Relaxed structures: P6/mmm SrAg5(11-21) on Fd-3m Bi2Ir2O7(100)

1 cell of SrAg5(11-21) on 1 of Bi2Ir2O7(100), with [2-1-1-3] along [011]; the film is strained by +4.5% and −4.0% in the plane and +0.3% along its normal. The learned potential PET-MAD placed the film on the substrate, for up to three pairs of terminations. DFT then relaxed up to 6 Å on each side of the interface, with the rest of the substrate held and the rest of the film rigid, and the same atoms of each slab alone.

The interface (25 Ag, 10 Bi, 10 Ir, 35 O and 5 Sr atoms), relaxed in r2SCAN+rVV10:
85
Lattice="7.2885 0 0 0 7.2885 0 0 0 38.4" pbc="T T F"
Bi 3.641 1.393 7.109
Ir 7.285 5.726 7.386
O 3.645 3.382 7.71
O 0 3.889 7.761
O 1.661 1.521 8.201
O 5.624 1.519 8.201
O 1.641 5.985 8.16
O 5.637 5.989 8.154
O 3.643 0.129 8.854
Bi 1.86 3.547 9.191
Bi 5.423 3.544 9.189
Ir 1.842 0.048 9.564
Ir 5.447 0.048 9.564
O 0 7.279 10.33
O 0.001 3.601 10.57
O 2.132 1.543 10.802
O 5.158 1.545 10.802
O 2.123 5.849 10.844
O 5.168 5.851 10.844
O 3.643 3.658 11.261
Bi 0 1.895 12.043
Bi 0.002 5.453 11.964
Ir 3.645 1.857 12.073
Ir 3.647 5.463 12.069
O 3.644 0 12.89
O 0 0 13.343
O 2.143 2.143 13.343
O 5.146 2.143 13.343
O 2.143 5.146 13.343
O 5.146 5.146 13.343
O 0 3.644 13.796
Ir 1.81 3.649 14.604
Ir 5.47 3.649 14.593
Bi 5.433 7.244 14.633
Bi 1.815 7.277 14.678
O 3.643 3.567 15.395
O 1.48 5.198 15.832
O 5.802 5.19 15.811
O 1.482 2.115 15.906
O 5.752 2.14 15.891
O 3.674 0.117 16.173
O 0.001 0.028 16.35
Bi 3.662 2.044 17.115
Ir 7.257 5.483 17.089
Ir 7.222 1.842 17.203
Bi 3.607 5.569 17.596
O 7.21 3.68 17.809
O 5.772 5.735 18.43
O 5.638 1.794 18.521
O 1.393 5.621 18.486
O 1.339 1.685 18.684
O 3.337 7.225 18.999
O 3.769 3.946 19.349
Bi 5.922 3.803 19.509
Ir 1.294 7.235 19.537
Sr 3.464 1.837 20.488
Ag 6.141 6.938 20.608
Ag 1.16 4.713 20.891
Ag 3.606 5.864 20.958
Ag 0.249 1.948 21.099
Ag 6.028 4.713 22.335
Sr 1.066 6.976 23.133
Ag 5.826 2.103 23.288
Ag 1.002 3.314 23.336
Ag 3.442 4.475 23.293
Ag 4.648 6.96 23.257
Ag 3.313 1.944 24.466
Ag 5.655 0.646 25.699
Ag 0.81 1.845 25.697
Ag 2.011 4.287 25.696
Sr 5.658 4.288 25.697
Ag 3.215 6.729 25.697
Ag 0.7 6.617 26.898
Sr 3.027 1.65 28.089
Ag 6.642 1.649 28.093
Ag 0.562 4.091 28.082
Ag 3.017 5.274 28.09
Ag 5.462 6.481 28.081
Ag 5.36 3.992 29.326
Ag 5.206 1.464 30.506
Ag 0.392 2.623 30.489
Ag 2.825 3.843 30.5
Sr 0.382 6.299 30.468
Ag 3.981 6.32 30.484
Ag 2.593 1.232 31.327

The strained slab of P6/mmm SrAg5(11-21) alone (25 Ag and 5 Sr atoms), relaxed in r2SCAN+rVV10:
30
Lattice="7.2885 0 0 0 7.2885 0 0 0 24" pbc="T T F"
Ag 1.133 4.838 6.735
Ag 6.18 7.079 6.732
Sr 3.556 2.213 6.841
Ag 7.269 2.277 6.843
Ag 3.618 5.933 6.844
Ag 5.938 4.598 7.973
Ag 5.843 2.126 9.231
Ag 1.006 3.333 9.184
Ag 3.466 4.502 9.229
Sr 0.987 6.935 9.18
Ag 4.678 6.953 9.186
Ag 3.297 1.955 10.36
Ag 5.649 0.666 11.605
Ag 0.804 1.864 11.602
Ag 2.004 4.307 11.601
Sr 5.651 4.308 11.602
Ag 3.209 6.748 11.602
Ag 0.694 6.636 12.803
Sr 3.02 1.669 13.994
Ag 6.636 1.668 13.998
Ag 0.556 4.111 13.987
Ag 3.011 5.294 13.995
Ag 5.455 6.501 13.986
Ag 5.353 4.012 15.232
Ag 5.2 1.484 16.411
Ag 0.385 2.643 16.395
Ag 2.819 3.862 16.405
Sr 0.375 6.319 16.373
Ag 3.975 6.34 16.389
Ag 2.586 1.252 17.233

The interface (25 Ag, 10 Bi, 10 Ir, 35 O and 5 Sr atoms), relaxed in r2SCAN+rVV10:
85
Lattice="7.2885 0 0 0 7.2885 0 0 0 38.4" pbc="T T F"
Bi 3.641 1.393 7.087
Ir 7.285 5.726 7.364
O 3.645 3.382 7.689
O 0 3.889 7.74
O 1.641 5.985 8.138
O 5.637 5.989 8.133
O 1.661 1.521 8.179
O 5.624 1.519 8.18
O 3.643 0.129 8.833
Bi 1.86 3.547 9.17
Bi 5.423 3.544 9.167
Ir 1.842 0.048 9.543
Ir 5.447 0.048 9.543
O 0 7.279 10.309
O 0.001 3.601 10.549
O 2.132 1.543 10.781
O 5.158 1.545 10.781
O 2.123 5.849 10.822
O 5.168 5.851 10.822
O 3.643 3.658 11.24
Bi 0.002 5.453 11.942
Bi 0 1.895 12.022
Ir 3.647 5.463 12.047
Ir 3.645 1.857 12.052
O 3.644 0 12.868
O 0 0 13.321
O 2.143 2.143 13.321
O 5.146 2.143 13.321
O 2.143 5.146 13.321
O 5.146 5.146 13.321
O 0 3.644 13.774
Ir 1.828 3.647 14.595
Ir 5.457 3.646 14.584
Bi 1.819 7.272 14.63
Bi 5.452 7.272 14.606
O 3.644 3.644 15.388
O 5.786 2.116 15.827
O 5.789 5.176 15.825
O 1.486 2.11 15.851
O 1.487 5.177 15.851
O 3.688 7.28 16.031
O 7.281 7.282 16.296
Ir 7.247 1.834 17.11
Ir 7.255 5.437 17.113
Bi 3.631 1.808 17.324
Bi 3.651 5.462 17.345
O 7.258 3.633 17.883
O 5.725 1.653 18.427
O 5.718 5.619 18.422
O 1.382 1.716 18.569
O 1.407 5.493 18.581
O 3.337 7.283 18.682
O 3.735 3.639 18.984
Ir 1.45 7.249 19.356
Bi 5.742 3.651 19.494
Ag 5.945 0.148 20.148
Sr 1.722 3.582 20.123
Ag 3.336 0.082 21.409
Ag 0.708 6.502 21.79
Ag 4.553 2.462 21.907
Ag 5.549 5.292 21.895
Ag 3.018 5.047 22.938
Ag 2.808 2.502 24.029
Ag 0.462 4.851 24.011
Sr 5.432 0.182 24.076
Ag 5.234 3.802 24.225
Ag 1.815 7.269 24.184
Ag 0.408 2.438 25.368
Ag 2.73 1.123 26.532
Ag 5.174 2.321 26.529
Sr 2.733 4.765 26.529
Ag 6.374 4.764 26.528
Ag 0.29 7.206 26.529
Ag 5.067 7.099 27.74
Sr 0.098 2.129 28.902
Ag 3.718 2.099 28.947
Ag 4.898 4.562 28.892
Ag 0.066 5.748 28.944
Ag 2.524 6.936 28.893
Ag 2.414 4.453 30.127
Sr 4.816 6.847 31.219
Ag 2.156 1.973 31.339
Ag 4.743 3.118 31.291
Ag 7.223 4.195 31.343
Ag 1.069 6.786 31.288

The strained slab of P6/mmm SrAg5(11-21) alone (25 Ag and 5 Sr atoms), relaxed in r2SCAN+rVV10:
30
Lattice="7.2885 0 0 0 7.2885 0 0 0 24" pbc="T T F"
Ag 5.914 0.477 6.731
Ag 5.688 5.138 7.549
Ag 3.287 0.251 7.551
Sr 0.864 2.715 7.555
Ag 4.526 2.671 7.636
Ag 0.819 6.377 7.638
Ag 3.159 5.008 8.745
Sr 5.505 0.063 9.927
Ag 1.928 0.029 10.02
Ag 3.059 2.502 10.009
Ag 5.469 3.777 10.018
Ag 0.654 4.907 10.01
Ag 0.535 2.382 11.183
Ag 2.866 1.073 12.408
Ag 5.31 2.271 12.405
Sr 2.869 4.715 12.405
Ag 6.511 4.713 12.404
Ag 0.426 7.155 12.405
Ag 5.204 7.048 13.615
Ag 3.854 2.048 14.822
Sr 0.234 2.078 14.778
Ag 5.035 4.511 14.768
Ag 0.202 5.697 14.82
Ag 2.66 6.886 14.768
Ag 2.55 4.402 16.003
Sr 4.952 6.797 17.095
Ag 2.292 1.923 17.215
Ag 4.879 3.068 17.167
Ag 0.071 4.145 17.218
Ag 1.205 6.735 17.164
